Relaxed structures from a DFT study of interstitial H near the interface of amorphous HfO2 on amorphous InGaZnO4

They can include metastable forms and reference structures, such as a clean host or a free molecule. Learned potentials proposed many of the starting structures, and made any amorphous part.

A periodic cell (Ga20HHf40In20O160Zn20, charge +1), relaxed in r2SCAN:
261
Lattice="11 0 0 0 11 0 0 0 26.3517" pbc="T T T"
O 7.872 1.037 0.059
O 6.053 8.392 0.106
In 1.727 9.31 0.231
O 4.383 5.698 0.435
O 5.183 0.08 0.464
Ga 0.878 4.332 0.719
O 3.439 8.26 0.667
In 9.532 2.158 0.884
O 10.387 5.593 0.887
Zn 5.236 2.017 0.991
O 0.214 7.958 1.122
O 7.63 9.768 1.535
Zn 6.981 7.495 1.59
O 7.185 5.423 1.682
In 4.847 9.558 1.818
O 0.752 10.289 1.85
In 1.891 1.038 1.904
In 9.701 9.556 1.853
O 0.76 2.837 1.986
O 1.846 5.356 1.998
Zn 7.268 0.59 2.065
O 3.664 2.153 2.199
Ga 9 5.505 2.226
In 3.639 6.594 2.195
O 8.787 7.447 2.305
O 6.618 2.417 2.361
Ga 0.656 6.766 2.477
O 9.258 0.856 2.638
O 9.227 3.658 2.639
O 5.358 7.737 2.784
O 3.212 10.441 2.833
Zn 2.957 3.772 2.907
Zn 6.18 4.21 2.869
O 1.995 7.816 3.14
O 5.852 10.851 3.4
O 4.516 4.884 3.479
O 10.461 5.926 3.644
Ga 1.63 9.608 3.573
Zn 4.243 0.938 3.708
Zn 8.14 2.448 3.834
In 0.108 3.844 3.784
O 10.329 9.285 3.923
O 1.235 0.606 4.091
O 7.661 5.972 4.537
In 9.116 7.598 4.509
In 10.194 0.376 4.57
O 1.997 3.985 4.599
In 5.787 7.152 4.744
Ga 6.836 10.362 4.844
O 3.679 6.803 4.986
O 7.28 8.631 4.999
O 6.791 3.241 5.055
O 8.171 0.661 5.219
O 10.205 2.625 5.185
O 3.746 1.731 5.393
O 2.074 9.42 5.447
In 3.648 4.786 5.57
Ga 7.267 4.793 5.893
In 2.033 0.613 6.076
Zn 5.437 2.153 6.063
Ga 3.009 8.002 6.153
O 5.978 0.079 6.338
O 5.639 5.573 6.344
O 9.925 7.513 6.464
O 10.968 10.731 6.469
O 4.757 8.469 6.748
Zn 0.401 8.79 6.729
Ga 10.642 3.043 6.925
Ga 7.732 0.974 7.063
O 0.088 4.752 7.417
O 8.342 4.894 7.399
O 1.822 7.425 7.424
Ga 4.886 10.141 7.492
O 1.002 1.909 7.601
O 3.267 4.452 7.608
Ga 9.78 6.082 7.557
O 6.462 2.236 7.718
O 9.189 2.161 7.744
Zn 5.581 6.962 7.721
O 3.156 10.749 7.721
O 8.448 10.574 8.037
Zn 1.744 5.603 8.099
In 10.391 0.369 8.384
O 7.205 7.273 8.707
O 0.609 9.541 8.823
In 7.815 3.457 8.916
Zn 2.106 2.317 9.084
O 5.75 10.407 9.08
Ga 4.22 4.539 9.262
O 4.515 6.447 9.254
O 10.276 6.648 9.307
In 7.595 9.189 9.266
Ga 2.377 10.018 9.261
Zn 5.501 1.391 9.432
O 3.963 2.682 9.592
O 6.1 4.481 10.006
Ga 10.923 8.298 10.018
O 3.642 8.914 10.004
O 2.409 5.402 10.136
O 2.16 0.499 10.282
O 9.995 0.889 10.332
O 7.152 1.986 10.293
Ga 3.165 7.144 10.528
O 9.035 3.952 10.591
In 6.329 6.586 10.553
O 9.331 9.003 10.616
Ga 9.63 5.683 10.759
O 1.343 2.8 10.872
O 1.399 7.92 11.076
O 6.527 8.791 11.113
Ga 4.938 9.848 11.083
O 5.086 0.674 11.346
In 8.251 0.657 11.361
Zn 0.577 0.958 11.368
In 3.393 1.816 11.593
O 8.177 6.407 11.615
Zn 6.697 3.337 11.698
Ga 1.676 4.426 11.652
O 10.986 5.261 11.921
O 4.549 6.735 11.883
O 3.443 3.884 12.211
In 9.775 3.275 12.507
In 8.543 8.395 12.519
O 0.604 10.108 12.655
O 4.224 9.41 12.76
O 7.872 2.144 12.911
Ga 4.429 5.217 12.899
Ga 1.13 8.28 12.957
O 8.277 10.477 13.02
H 1.37 10.637 12.986
O 10.748 1.574 13.122
O 6.159 4.519 13.144
O 2.559 0.927 13.312
O 2.031 6.648 13.444
O 10.427 7.584 13.355
Zn 5.478 8.2 13.464
O 1.1 3.905 13.591
Zn 7.705 5.784 13.736
O 7.189 7.616 13.84
Zn 10.169 10.786 13.893
O 9.348 4.649 14.002
Hf 0.209 5.746 14.139
Zn 3.431 10.286 14.227
Hf 1.409 2.121 14.485
Hf 7.383 1.018 14.674
O 4.259 5.536 14.726
O 1.876 8.837 14.721
O 5.626 2.271 15.085
Hf 2.988 7.135 15.294
O 4.689 8.256 15.309
Hf 5.65 4.249 15.426
O 8.907 10.912 15.425
O 0.614 0.305 15.462
O 8.391 2.396 15.734
O 7.318 5.223 15.698
O 6.04 10.838 15.707
O 2.854 2.631 15.827
O 1.623 5.66 15.826
O 0.057 2.791 15.909
O 10.181 6.04 15.911
O 3.304 10.764 16.07
Hf 9.176 4.293 16.218
Hf 9.976 1.162 16.587
Hf 4.505 1.28 16.55
Hf 1.288 9.75 16.707
Hf 5.842 9.041 16.784
O 7.514 8.046 16.924
O 2.385 7.862 17.138
O 10.796 8.271 17.126
O 5.343 4.268 17.343
Hf 1.755 3.368 17.484
Hf 0.588 6.426 17.46
O 10.868 4.343 17.642
O 10.486 10.617 17.812
O 5.077 7.406 17.886
O 5.848 1.473 18.035
O 8.293 4.623 17.971
Hf 9.032 8.758 18.14
Hf 6.743 6.115 18.157
O 9.311 1.982 18.308
O 3.455 2.278 18.254
O 2.228 10.27 18.343
O 2.1 5.151 18.55
O 5.09 9.925 18.512
O 7.946 10.404 18.546
O 1.009 1.996 18.65
Hf 3.53 8.503 19.014
Hf 5.207 3.213 19.166
O 8.111 7.189 19.203
Hf 9.828 3.773 19.316
O 10.576 6.13 19.316
Hf 9.666 0.413 19.652
Hf 2.543 0.841 19.686
O 5.831 5.29 19.696
O 1.649 7.771 19.679
Hf 6.305 0.25 19.754
O 9.973 8.971 19.963
O 6.832 2.495 20.169
O 4.546 1.271 20.363
Hf 1.38 5.77 20.383
O 8.626 4.767 20.54
O 0.515 0.174 20.609
O 4.255 7.591 20.646
O 2.989 9.924 20.605
O 0.419 4.035 20.721
O 9.688 2.198 20.768
O 4.149 3.828 20.789
O 8.101 0.165 20.921
Hf 9.251 6.673 20.923
Hf 0.784 9.125 21.043
O 2.263 1.998 21.381
O 5.978 9.917 21.436
Hf 4.669 5.717 21.592
Hf 7.528 3.529 21.745
O 0.155 7.021 21.747
Hf 0.376 2.234 21.882
O 7.903 7.82 21.857
O 2.545 5.932 21.989
Hf 4.117 2.329 22.323
O 6.511 5.196 22.28
Hf 4.175 9.218 22.252
Hf 7.894 9.77 22.394
O 2.076 8.684 22.596
O 10.073 9.548 22.56
O 4.022 0.216 22.834
O 6.152 2.41 22.876
O 8.956 5.634 22.862
O 5.084 7.378 23.083
O 4.147 4.283 23.209
O 8.704 2.89 23.265
O 0.607 0.807 23.449
O 0.403 3.393 23.523
Hf 1.527 6.96 23.459
Hf 7.248 6.714 23.561
O 8.511 0.105 24.009
O 7.253 8.75 24.114
O 3.258 2.111 24.293
Hf 9.688 4.411 24.354
Hf 10.394 10.41 24.371
O 3.957 9.255 24.504
O 6.117 0.291 24.561
Hf 7.302 1.981 24.582
O 0.091 6.013 24.599
O 2.948 6.331 24.704
Hf 4.12 0.231 24.865
O 5.889 5.828 24.88
O 0.609 8.618 24.881
Hf 1.199 2.054 25.004
Hf 4.001 4.337 25.177
O 8.485 6.331 25.266
Hf 4.579 7.409 25.312
O 8.242 3.585 25.627
O 5.57 3.051 25.723
Hf 7.266 10.011 25.788
O 10.788 0.797 25.917
O 10.747 3.336 25.925
Hf 10.152 7.263 25.87
O 9.299 9.241 25.904
O 2.262 3.677 26.012
O 2.377 0.378 26.11
Zn 6.859 4.824 26.233

A periodic cell (Ga20HHf40In20O160Zn20, charge +1), relaxed in r2SCAN:
261
Lattice="11 0 0 0 11 0 0 0 26.3517" pbc="T T T"
O 7.866 1.056 0.061
O 6.037 8.416 0.122
In 1.71 9.337 0.234
O 4.378 5.713 0.43
O 5.172 0.105 0.472
Ga 0.872 4.353 0.715
O 3.422 8.281 0.666
In 9.527 2.175 0.873
O 10.385 5.62 0.883
Zn 5.217 2.041 0.988
O 0.195 7.98 1.136
O 7.626 9.791 1.543
Zn 6.951 7.506 1.602
O 7.169 5.443 1.675
In 4.833 9.579 1.82
In 1.883 1.06 1.901
In 9.688 9.559 1.865
O 0.737 10.31 1.867
O 0.751 2.855 1.983
O 1.829 5.374 2.014
Zn 7.25 0.613 2.063
O 3.653 2.18 2.216
Ga 8.989 5.528 2.204
In 3.62 6.613 2.168
O 8.755 7.459 2.33
O 6.597 2.444 2.355
Ga 0.642 6.793 2.494
O 9.219 3.69 2.616
O 9.232 0.909 2.662
O 5.319 7.753 2.804
O 3.203 10.467 2.845
Zn 2.953 3.805 2.921
Zn 6.157 4.234 2.861
O 1.988 7.838 3.159
O 5.84 10.874 3.407
O 4.508 4.92 3.505
Ga 1.628 9.635 3.582
Zn 4.233 0.966 3.719
O 10.442 5.948 3.652
Zn 8.138 2.472 3.806
In 0.089 3.865 3.769
O 10.287 9.301 3.944
O 1.221 0.62 4.106
In 9.068 7.604 4.525
In 10.179 0.394 4.581
O 1.973 3.972 4.614
O 7.602 5.977 4.572
In 5.724 7.115 4.753
Ga 6.811 10.352 4.851
O 7.219 8.614 5.018
O 6.8 3.227 5.052
O 3.619 6.76 5.065
O 8.162 0.628 5.243
O 10.178 2.661 5.177
O 3.736 1.757 5.422
O 2.053 9.441 5.468
In 3.604 4.737 5.626
Ga 7.234 4.777 5.915
In 2.013 0.636 6.093
Zn 5.46 2.133 6.054
Ga 2.968 8.013 6.175
O 5.946 0.078 6.339
O 5.579 5.501 6.394
O 9.905 7.533 6.477
O 10.957 10.781 6.503
Zn 0.339 8.841 6.746
O 4.719 8.466 6.762
Ga 10.63 3.099 6.907
Ga 7.759 0.972 7.069
O 8.341 4.895 7.394
O 0.076 4.8 7.453
O 1.818 7.528 7.521
Ga 4.854 10.144 7.489
O 1.009 1.969 7.583
Ga 9.744 6.121 7.599
O 6.494 2.235 7.705
O 9.211 2.183 7.74
O 3.148 4.376 7.697
Zn 5.55 6.957 7.729
O 3.121 10.776 7.79
O 8.469 10.619 8.101
Zn 1.707 5.699 8.183
In 10.409 0.457 8.437
O 7.203 7.247 8.675
Zn 2.209 2.743 8.824
In 7.841 3.453 8.922
O 0.556 9.594 8.86
O 5.756 10.371 9.055
In 7.587 9.165 9.236
Ga 2.366 9.814 9.185
Ga 4.301 4.503 9.3
O 4.523 6.372 9.263
O 10.264 6.71 9.342
Zn 5.59 1.354 9.408
O 4.045 2.631 9.508
O 3.705 8.802 9.908
O 6.15 4.456 10.025
O 2.354 5.398 10.132
Ga 10.88 8.373 10.106
O 7.23 1.94 10.277
O 10.105 0.982 10.405
O 9.048 3.971 10.566
In 6.36 6.577 10.562
Ga 3.157 7.1 10.568
O 9.258 9.078 10.625
O 1.54 2.63 10.747
O 2.289 10.968 10.713
Ga 9.661 5.689 10.782
Ga 4.962 9.823 11.014
O 1.417 7.964 11.062
O 6.505 8.745 11.079
O 5.114 0.65 11.283
In 8.329 0.598 11.358
H 2.52 10.354 11.435
In 3.464 1.841 11.524
Zn 0.609 0.721 11.571
Ga 1.706 4.299 11.601
O 8.209 6.43 11.617
Zn 6.731 3.294 11.701
O 0.02 5.133 11.886
O 4.56 6.735 11.883
O 3.558 3.92 12.032
In 9.757 3.23 12.472
In 8.573 8.433 12.575
O 0.283 9.976 12.56
O 4.125 9.415 12.661
O 7.905 2.138 12.883
Ga 4.467 5.207 12.889
Ga 1.049 8.343 12.978
O 8.091 10.489 13.042
O 6.191 4.51 13.129
O 10.794 1.609 13.181
O 2.688 1.035 13.291
O 10.401 7.451 13.31
O 2.016 6.709 13.438
Zn 5.436 8.231 13.393
O 1.277 3.901 13.532
Zn 7.74 5.795 13.71
O 7.148 7.617 13.8
O 9.392 4.62 13.975
Zn 10.298 10.738 13.965
Hf 0.261 5.694 14.102
Zn 3.311 10.315 14.15
Hf 1.483 2.12 14.463
Hf 7.441 0.97 14.644
O 4.256 5.512 14.704
O 1.843 8.868 14.73
O 5.679 2.264 15.072
O 4.688 8.248 15.249
Hf 2.986 7.14 15.262
Hf 5.672 4.239 15.405
O 9.005 10.908 15.399
O 0.698 0.338 15.5
O 8.462 2.379 15.706
O 7.346 5.21 15.652
O 6.106 10.834 15.713
O 2.917 2.64 15.829
O 1.658 5.639 15.815
O 0.127 2.831 15.89
O 10.22 6.026 15.875
O 3.371 10.743 16.036
Hf 9.194 4.294 16.189
Hf 4.539 1.273 16.523
Hf 10.042 1.197 16.577
Hf 5.826 9.036 16.738
Hf 1.299 9.744 16.711
O 7.512 8.071 16.907
O 2.389 7.861 17.119
O 10.797 8.27 17.118
O 5.389 4.286 17.333
Hf 0.596 6.421 17.431
Hf 1.778 3.378 17.459
O 10.881 4.349 17.638
O 10.494 10.622 17.81
O 8.306 4.645 17.947
O 5.07 7.402 17.858
O 5.86 1.476 18.032
Hf 6.74 6.121 18.147
Hf 9.036 8.772 18.127
O 9.334 2.004 18.291
O 3.475 2.293 18.251
O 2.265 10.275 18.329
O 2.11 5.163 18.54
O 5.114 9.918 18.497
O 1.029 1.98 18.602
O 7.97 10.426 18.555
Hf 3.544 8.508 18.997
Hf 5.218 3.221 19.151
O 8.108 7.206 19.188
Hf 9.825 3.804 19.3
O 10.584 6.139 19.303
Hf 9.662 0.439 19.634
Hf 6.31 0.253 19.739
Hf 2.554 0.854 19.665
O 5.835 5.307 19.692
O 1.663 7.787 19.673
O 9.978 8.941 19.963
O 6.843 2.513 20.16
O 4.556 1.279 20.359
Hf 1.383 5.782 20.363
O 8.627 4.799 20.532
O 0.51 0.184 20.593
O 4.266 7.604 20.637
O 2.994 9.936 20.599
O 0.429 4.042 20.704
O 9.687 2.221 20.755
O 4.161 3.837 20.781
O 8.106 0.179 20.921
Hf 9.256 6.713 20.901
Hf 0.791 9.136 21.027
O 2.265 2.006 21.366
O 5.979 9.931 21.434
Hf 4.673 5.729 21.579
Hf 7.535 3.55 21.731
O 0.161 7.034 21.739
Hf 0.377 2.249 21.866
O 7.899 7.84 21.854
O 2.549 5.944 21.976
Hf 4.176 9.235 22.241
Hf 4.12 2.34 22.31
O 6.511 5.212 22.278
Hf 7.89 9.789 22.391
O 2.075 8.699 22.593
O 10.064 9.563 22.564
O 4.022 0.233 22.832
O 6.156 2.426 22.87
O 8.958 5.656 22.857
O 5.079 7.395 23.08
O 4.146 4.295 23.2
O 8.707 2.906 23.255
O 0.602 0.825 23.445
Hf 1.53 6.97 23.44
O 0.403 3.41 23.512
Hf 7.25 6.731 23.552
O 8.505 0.127 24.012
O 7.245 8.768 24.119
O 3.252 2.13 24.29
Hf 9.687 4.432 24.339
Hf 10.391 10.428 24.365
O 3.955 9.275 24.503
O 6.111 0.31 24.568
Hf 7.304 1.996 24.57
O 0.096 6.032 24.594
O 2.95 6.347 24.698
Hf 4.115 0.249 24.861
O 5.889 5.852 24.878
O 0.606 8.642 24.885
Hf 1.194 2.076 24.995
Hf 3.994 4.354 25.165
O 8.489 6.355 25.261
Hf 4.577 7.43 25.299
O 8.237 3.605 25.614
O 5.562 3.075 25.722
Hf 7.264 10.028 25.791
O 10.786 0.819 25.917
O 10.743 3.36 25.919
Hf 10.155 7.283 25.859
O 9.293 9.26 25.908
O 2.258 3.698 26.013
O 2.373 0.398 26.118
Zn 6.847 4.831 26.226

A periodic cell (Ga20HHf40In20O160Zn20, charge +1), relaxed in r2SCAN:
261
Lattice="11 0 0 0 11 0 0 0 26.3517" pbc="T T T"
O 7.858 1.052 0.061
O 6.035 8.413 0.127
In 1.715 9.331 0.228
O 4.376 5.708 0.437
O 5.175 0.099 0.465
Ga 0.873 4.356 0.714
O 3.42 8.274 0.673
In 9.515 2.183 0.867
O 10.384 5.619 0.88
Zn 5.225 2.036 0.986
O 0.198 7.978 1.137
O 7.628 9.788 1.546
Zn 6.953 7.505 1.605
O 7.166 5.44 1.689
In 4.833 9.574 1.817
In 1.883 1.061 1.889
In 9.691 9.561 1.863
O 0.743 10.306 1.861
O 0.762 2.862 1.981
O 1.828 5.375 2.014
Zn 7.259 0.612 2.061
O 3.655 2.179 2.198
Ga 8.991 5.528 2.197
In 3.627 6.601 2.184
O 6.607 2.437 2.349
O 8.757 7.457 2.328
Ga 0.645 6.794 2.496
O 9.223 3.69 2.605
O 9.241 0.908 2.656
O 5.325 7.751 2.805
O 3.209 10.476 2.833
Zn 2.943 3.793 2.914
Zn 6.169 4.218 2.882
O 1.994 7.832 3.162
O 5.842 10.873 3.391
O 4.507 4.89 3.496
Ga 1.639 9.636 3.562
Zn 4.246 0.98 3.703
O 10.441 5.949 3.651
Zn 8.163 2.468 3.807
In 0.089 3.867 3.76
O 10.291 9.299 3.938
O 1.223 0.641 4.084
In 9.076 7.601 4.524
In 10.192 0.388 4.577
O 1.967 3.97 4.614
O 7.596 5.981 4.597
In 5.741 7.117 4.755
Ga 6.83 10.354 4.821
O 6.815 3.229 5.035
O 3.65 6.738 5.031
O 7.233 8.618 5.007
O 8.18 0.622 5.233
O 10.163 2.673 5.166
O 3.759 1.802 5.397
O 2.078 9.457 5.427
In 3.614 4.714 5.611
Ga 7.244 4.762 5.93
Zn 5.489 2.126 6.049
In 2.025 0.661 6.054
Ga 2.965 8.003 6.11
O 5.957 0.077 6.301
O 5.577 5.448 6.428
O 9.895 7.536 6.48
O 10.97 10.78 6.497
O 4.725 8.434 6.729
Zn 0.352 8.838 6.734
Ga 10.647 3.104 6.889
Ga 7.784 0.95 7.062
O 8.359 4.88 7.402
O 1.794 7.491 7.41
Ga 4.857 10.129 7.419
O 1.03 1.977 7.533
O 0.087 4.799 7.467
Ga 9.755 6.115 7.588
O 6.531 2.219 7.699
O 9.246 2.164 7.732
O 3.169 4.386 7.707
Zn 5.571 6.95 7.709
O 3.139 10.766 7.692
O 8.482 10.611 8.115
Zn 1.721 5.721 8.189
In 10.441 0.463 8.447
O 7.198 7.263 8.675
Zn 2.204 2.8 8.781
O 0.557 9.561 8.822
In 7.902 3.396 8.931
O 5.704 10.351 9.006
Ga 4.506 4.385 9.154
O 4.561 6.274 9.238
In 7.506 9.199 9.243
Ga 2.373 9.99 9.172
Zn 5.602 1.296 9.418
O 4.084 2.585 9.415
O 10.236 6.74 9.354
O 3.602 8.809 9.942
O 6.247 4.428 9.97
Ga 10.752 8.425 10.033
O 2.121 5.695 10.16
O 7.24 1.89 10.3
O 10.108 0.95 10.431
O 9.109 3.955 10.547
Ga 3.312 7.051 10.482
O 2.171 0.125 10.558
O 1.5 2.806 10.626
In 6.409 6.563 10.561
O 9.175 9.124 10.652
Ga 9.676 5.681 10.79
O 6.43 8.748 11.068
Ga 4.858 9.81 11.095
O 1.288 8.183 11.165
H 1.688 9.075 11.178
O 5.045 0.633 11.27
In 8.346 0.537 11.389
In 3.321 1.782 11.396
Ga 1.716 4.401 11.532
Zn 0.61 0.542 11.591
O 8.229 6.43 11.621
Zn 6.72 3.199 11.721
O 3.572 3.961 11.847
O 0.01 5.161 11.926
O 4.609 6.709 11.859
In 9.802 3.192 12.431
In 8.571 8.439 12.635
O 0.117 9.924 12.667
Ga 4.476 5.155 12.836
O 4.137 9.355 12.75
O 7.953 2.104 12.9
O 6.19 4.456 13.097
O 8.033 10.47 13.099
O 10.86 1.594 13.15
Ga 0.908 8.353 13.205
O 2.714 1.06 13.284
O 10.323 7.396 13.403
Zn 5.454 8.197 13.447
O 1.353 3.912 13.498
O 1.955 6.75 13.476
Zn 7.76 5.737 13.675
O 7.151 7.555 13.807
O 9.409 4.564 13.972
Hf 0.267 5.629 14.123
Zn 3.312 10.354 14.142
Zn 10.275 10.826 14.055
Hf 1.517 2.143 14.445
O 4.239 5.501 14.645
Hf 7.444 0.969 14.681
O 1.823 8.884 14.802
O 5.697 2.266 15.093
Hf 2.978 7.123 15.281
O 4.687 8.206 15.302
Hf 5.646 4.241 15.406
O 0.712 0.357 15.531
O 9 10.927 15.475
O 7.338 5.179 15.614
O 8.483 2.38 15.736
O 6.102 10.831 15.737
O 2.946 2.659 15.827
O 1.674 5.598 15.845
O 0.147 2.862 15.863
O 10.229 6.007 15.885
O 3.375 10.747 16.039
Hf 9.172 4.296 16.19
Hf 4.537 1.275 16.532
Hf 10.076 1.234 16.624
Hf 1.279 9.747 16.742
Hf 5.813 9.04 16.767
O 7.498 8.068 16.924
O 2.376 7.842 17.138
O 10.784 8.264 17.132
O 5.379 4.311 17.336
Hf 1.778 3.39 17.443
Hf 0.585 6.412 17.445
O 10.866 4.333 17.656
O 10.483 10.619 17.832
O 8.284 4.661 17.949
O 5.061 7.41 17.901
O 5.85 1.484 18.044
Hf 9.025 8.778 18.139
Hf 6.726 6.133 18.177
O 9.315 2.005 18.324
O 3.464 2.31 18.263
O 2.272 10.265 18.342
O 1.018 1.939 18.524
O 5.1 9.926 18.52
O 2.098 5.163 18.554
O 7.952 10.423 18.578
Hf 3.531 8.506 19.016
Hf 5.206 3.23 19.156
O 8.099 7.216 19.207
Hf 9.802 3.811 19.313
O 10.572 6.141 19.312
Hf 9.641 0.434 19.657
Hf 2.54 0.857 19.663
O 5.821 5.313 19.713
O 1.651 7.788 19.692
Hf 6.295 0.258 19.754
O 9.968 8.95 19.977
O 6.83 2.521 20.167
O 4.541 1.282 20.365
Hf 1.371 5.78 20.374
O 8.608 4.81 20.542
O 0.501 0.195 20.596
O 2.975 9.942 20.614
O 0.418 4.034 20.698
O 4.251 7.61 20.661
O 9.67 2.226 20.775
O 4.151 3.84 20.788
O 8.087 0.189 20.942
Hf 9.248 6.72 20.915
Hf 0.784 9.142 21.041
O 2.251 2.015 21.359
O 5.967 9.931 21.448
Hf 4.663 5.729 21.595
Hf 7.523 3.551 21.741
O 0.152 7.034 21.75
Hf 0.366 2.25 21.873
O 7.889 7.842 21.867
O 2.537 5.939 21.985
Hf 4.108 2.341 22.312
O 6.502 5.212 22.292
Hf 4.164 9.234 22.252
Hf 7.876 9.791 22.405
O 2.066 8.698 22.605
O 10.059 9.567 22.569
O 4.009 0.235 22.836
O 6.143 2.426 22.873
O 8.952 5.659 22.866
O 5.073 7.395 23.095
O 4.138 4.297 23.206
O 8.691 2.913 23.272
O 0.597 0.825 23.448
Hf 1.523 6.968 23.449
O 0.392 3.413 23.515
Hf 7.244 6.729 23.563
O 8.501 0.126 24.019
O 7.24 8.765 24.13
O 3.246 2.132 24.292
Hf 9.677 4.435 24.352
Hf 10.385 10.43 24.371
O 3.946 9.275 24.513
O 6.107 0.306 24.56
Hf 7.289 1.999 24.578
O 0.089 6.031 24.6
O 2.944 6.345 24.706
Hf 4.111 0.251 24.863
O 5.885 5.847 24.887
O 0.6 8.64 24.888
Hf 1.188 2.079 24.996
Hf 3.992 4.353 25.17
O 8.483 6.349 25.271
Hf 4.572 7.427 25.308
O 8.236 3.6 25.636
O 5.562 3.068 25.717
Hf 7.257 10.029 25.795
O 10.78 0.823 25.921
O 10.742 3.363 25.92
Hf 10.15 7.285 25.865
O 9.29 9.26 25.912
O 2.255 3.699 26.012
O 2.368 0.397 26.114
Zn 6.842 4.831 26.24
